Relaxed surfaces of Ni11Sn2Te4Cu (P4mm)

Miller indices refer to the conventional cell with roughly a = 3.7 Å, c = 19.4 Å. A slab's termination, or an adsorbate's site, needn't be the most stable one. Unless it was free, the lattice is the bulk crystal's, which may come from another functional.

A (001) slab (1 Cu, 11 Ni, 2 Sn and 4 Te atoms, net moment 0.3 μB), relaxed in r2SCAN with the first 7 atoms held:
18
Lattice="3.8218 0 0 0 3.8218 0 0 0 30.5556" pbc="T T F"
Ni 1.911 0 12.234
Ni 0 1.911 12.234
Te 0 0 13.916
Ni 1.911 1.911 14.054
Te 1.911 1.911 16.557
Ni 1.911 0 18.133
Ni 0 1.911 18.133
Te 0 0 7.117
Ni 1.911 0 8.714
Ni 0 1.911 8.714
Ni 0 0 10.461
Sn 1.911 1.911 10.484
Sn 0 0 19.868
Ni 1.911 1.911 19.912
Ni 1.911 0 21.638
Ni 0 1.911 21.638
Cu 0 0 23.184
Te 1.911 1.911 23.45

A (103) slab (4 Cu, 44 Ni, 8 Sn and 16 Te atoms, net moment 1.9 μB), relaxed in r2SCAN with the first 46 atoms held:
72
Lattice="3.8218 0 0 0 22.1438 0 0 0 31.6594" pbc="T T F"
Te 0 17.169 11.469
Ni 1.911 10.738 12.044
Ni 0 21.767 12.018
Ni 1.911 3.626 12.207
Ni 0 14.741 12.233
Ni 1.911 1.13 12.93
Ni 0 12.233 12.949
Cu 0 5.132 13.118
Ni 1.911 16.298 13.175
Ni 0 9.749 13.679
Ni 1.911 20.777 13.653
Ni 0 2.636 13.842
Ni 1.911 13.752 13.868
Te 0 7.415 14.5
Te 1.911 18.439 14.471
Sn 0 0.137 14.563
Sn 1.911 11.264 14.596
Te 1.911 4.072 14.711
Te 0 15.19 14.739
Ni 1.911 8.76 15.314
Ni 0 19.788 15.288
Ni 1.911 1.647 15.477
Ni 0 12.763 15.503
Ni 0 10.254 16.218
Ni 1.911 21.295 16.2
Cu 0 3.153 16.388
Ni 1.911 14.319 16.445
Ni 0 7.77 16.949
Ni 1.911 18.798 16.922
Ni 0 0.657 17.111
Ni 1.911 11.773 17.138
Te 1.911 16.461 17.741
Te 0 5.436 17.77
Sn 0 20.302 17.832
Sn 1.911 9.286 17.866
Te 1.911 2.093 17.98
Te 0 13.212 18.008
Ni 1.911 6.781 18.584
Ni 0 17.809 18.557
Ni 1.911 21.812 18.746
Ni 0 10.784 18.773
Ni 0 8.275 19.488
Ni 1.911 19.316 19.469
Cu 0 1.174 19.657
Ni 1.911 12.34 19.715
Ni 1.911 16.82 20.192
Ni 0 14.151 7.525
Te 0 11.701 7.858
Sn 1.911 15.641 7.92
Ni 1.911 13.017 8.767
Ni 0 16.554 9.125
Ni 0 14.209 9.858
Ni 1.911 18.078 10.083
Ni 0 11.736 10.37
Ni 1.911 15.638 10.612
Ni 1.911 0.75 10.661
Te 1.911 20.44 11.071
Sn 0 2.282 11.234
Te 0 9.395 11.198
Sn 1.911 13.189 11.358
Ni 1.911 9.727 20.277
Ni 0 20.906 20.416
Sn 0 18.379 21.038
Te 1.911 14.492 21.248
Te 0 10.863 21.29
Te 1.911 0.157 21.382
Ni 0 15.933 21.769
Ni 1.911 19.884 21.922
Ni 1.911 17.298 22.509
Cu 0 20.492 23.159
Ni 0 18.029 23.558
Te 1.911 19.223 24.567
